Relaxed crystal structures

Mn2VGe (I4/mmm), relaxed in r2SCAN:
{"group": "I4/mmm", "cell": {"a": 3.85, "c": 7.579}, "sites": [["Mn", "4d", 0, 0.5, 0.25], ["V", "2b", 0, 0, 0.5], ["Ge", "2a", 0, 0, 0]]}
